Relaxed crystal structures

RbMn2Bi2 (I4/mmm), relaxed in r2SCAN:
{"group": "I4/mmm", "cell": {"a": 4.74, "c": 13.591}, "sites": [["Rb", "2a", 0, 0, 0], ["Mn", "4d", 0, 0.5, 0.25], ["Bi", "4e", 0, 0, 0.363]]}

RbMn2Te2 (Fmmm), relaxed in r2SCAN:
{"group": "Fmmm", "cell": {"a": 5.852, "b": 6.39, "c": 15.827}, "sites": [["Rb", "4a", 0, 0, 0], ["Mn", "8f", 0.25, 0.25, 0.25], ["Te", "8i", 0, 0, 0.358]]}

RaMn2Bi2 (I4/mmm), relaxed in r2SCAN:
{"group": "I4/mmm", "cell": {"a": 4.566, "c": 14.948}, "sites": [["Ra", "2a", 0, 0, 0], ["Mn", "4d", 0, 0.5, 0.25], ["Bi", "4e", 0, 0, 0.3637]]}

RbMn2Sb2 (I4/mmm), relaxed in r2SCAN:
{"group": "I4/mmm", "cell": {"a": 4.625, "c": 13.356}, "sites": [["Rb", "2a", 0, 0, 0], ["Mn", "4d", 0, 0.5, 0.25], ["Sb", "4e", 0, 0, 0.3589]]}

RaMn2Bi2 (P-3m1), relaxed in r2SCAN:
{"group": "P-3m1", "cell": {"a": 4.798, "c": 8.425}, "sites": [["Ra", "1a", 0, 0, 0], ["Mn", "2d", "1/3", "2/3", 0.6124], ["Bi", "2d", "1/3", "2/3", 0.2801]]}

RaMn2Bi2 (Pnma), relaxed in r2SCAN:
{"group": "Pnma", "cell": {"a": 11.209, "b": 4.714, "c": 12.125}, "sites": [["Ra", "4c", 0.2502, 0.25, 0.3223], ["Mn", "4c", 0.0388, 0.25, 0.5964], ["Mn", "4c", 0.0785, 0.25, 0.0439], ["Bi", "4c", 0.4772, 0.25, 0.6698], ["Bi", "4c", 0.3356, 0.25, 0.0392]]}
